Relaxed point defects in SrZn4 (Cmcm)

Each is one defect in a periodic cell, named by the atoms that it adds and removes. Nearby atoms may have rearranged, and its site needn't be the most stable one. Unless it was free, the lattice is the bulk crystal's, which may come from another functional.

One Sr vacancy (Sr11Zn48), relaxed in r2SCAN:
59
Lattice="0 -10.4152 0 9.3599 5.2076 0 0 0 12.3188" pbc="T T T"
Zn 5.045 -5.104 0.006
Zn 4.314 0.103 0.006
Zn 1.292 -5.261 0.272
Zn 8.067 -0.053 0.272
Zn -0.001 -8.834 1.539
Zn 2.846 -8.731 1.539
Zn 3.306 -6.182 1.539
Zn 6.513 -3.524 1.539
Sr 3.155 -2.699 1.539
Zn -0.001 -1.163 1.539
Zn 6.052 -0.975 1.539
Sr 6.204 2.508 1.539
Zn 1.292 -5.261 2.805
Zn 8.067 -0.053 2.805
Zn 7.722 -5.16 3.136
Zn 5.045 -5.104 3.071
Zn 1.636 0.047 3.136
Zn 4.314 0.103 3.071
Zn -0.001 -8.874 4.448
Zn 3.092 -4.113 4.538
Zn 6.266 1.094 4.538
Sr 3.111 -7.575 4.595
Zn 6.323 -6.738 4.593
Sr -0.001 -2.628 4.566
Sr 6.248 -2.368 4.595
Zn 3.035 -1.53 4.593
Zn -0.001 -6.331 4.698
Zn 7.749 -5.104 5.98
Zn 1.61 0.103 5.98
Zn 4.908 -5.177 6.07
Zn 4.451 0.03 6.07
Zn 1.488 -5.122 6.344
Zn 7.87 0.085 6.344
Sr -0.001 -7.864 7.698
Zn 3.258 -6.382 7.698
Zn 6.286 -3.78 7.698
Zn -0.001 -3.557 7.698
Sr 3.133 -2.609 7.698
Zn 6.101 -1.175 7.698
Zn -0.001 -1.023 7.698
Zn 3.072 1.428 7.698
Sr 6.226 2.598 7.698
Zn 1.488 -5.122 9.053
Zn 7.87 0.085 9.053
Zn 4.908 -5.177 9.326
Zn 4.451 0.03 9.326
Zn 7.749 -5.104 9.416
Zn 1.61 0.103 9.416
Zn -0.001 -6.331 10.699
Sr 3.111 -7.575 10.801
Zn 6.323 -6.738 10.804
Sr -0.001 -2.628 10.831
Sr 6.248 -2.368 10.801
Zn 3.035 -1.53 10.804
Zn -0.001 -8.874 10.948
Zn 3.092 -4.113 10.859
Zn 6.266 1.094 10.859
Zn 7.722 -5.16 12.26
Zn 1.636 0.047 12.26

One Zn vacancy (Sr12Zn47), relaxed in r2SCAN:
59
Lattice="0 -10.4152 0 9.3599 5.2076 0 0 0 12.3188" pbc="T T T"
Zn 1.328 -5.245 0.204
Zn 8.031 -0.037 0.204
Sr 0 -7.967 1.54
Zn 3.214 -6.368 1.54
Zn 6.238 -3.752 1.54
Sr 3.097 -2.72 1.54
Zn 6.146 -1.16 1.54
Zn 0 -0.928 1.54
Zn 3.121 1.456 1.54
Sr 6.262 2.487 1.54
Zn 1.328 -5.245 2.875
Zn 8.031 -0.037 2.875
Zn 4.889 -5.234 3.126
Zn 4.471 -0.026 3.126
Zn 7.612 -5.197 3.17
Zn 1.748 0.01 3.17
Zn 0 -9.163 4.619
Sr 3.101 -7.69 4.619
Zn 6.269 -6.802 4.618
Zn 0 -6.541 4.645
Zn 3.032 -4.152 4.569
Sr 0 -2.572 4.554
Sr 6.258 -2.483 4.619
Zn 3.091 -1.595 4.618
Zn 6.327 1.056 4.569
Zn 4.855 -5.243 6.073
Zn 7.635 -5.209 6.088
Zn 1.725 -0.002 6.088
Zn 4.505 -0.036 6.073
Zn 1.404 -5.202 6.299
Zn 7.956 0.005 6.299
Sr 0 -7.96 7.699
Zn 3.198 -6.408 7.699
Zn 6.219 -3.806 7.699
Zn 0 -3.599 7.699
Sr 3.145 -2.714 7.699
Zn 6.161 -1.201 7.699
Zn 0 -1.085 7.699
Zn 3.14 1.402 7.699
Sr 6.215 2.494 7.699
Zn 1.404 -5.202 9.099
Zn 7.956 0.005 9.099
Zn 4.855 -5.243 9.325
Zn 7.635 -5.209 9.31
Zn 1.725 -0.002 9.31
Zn 4.505 -0.036 9.325
Zn 0 -9.163 10.779
Sr 3.101 -7.69 10.779
Zn 6.269 -6.802 10.78
Zn 0 -6.541 10.753
Zn 3.032 -4.152 10.829
Sr 0 -2.572 10.844
Sr 6.258 -2.483 10.779
Zn 3.091 -1.595 10.78
Zn 6.327 1.056 10.829
Zn 7.612 -5.197 12.228
Zn 1.748 0.01 12.228
Zn 4.889 -5.234 12.272
Zn 4.471 -0.026 12.272
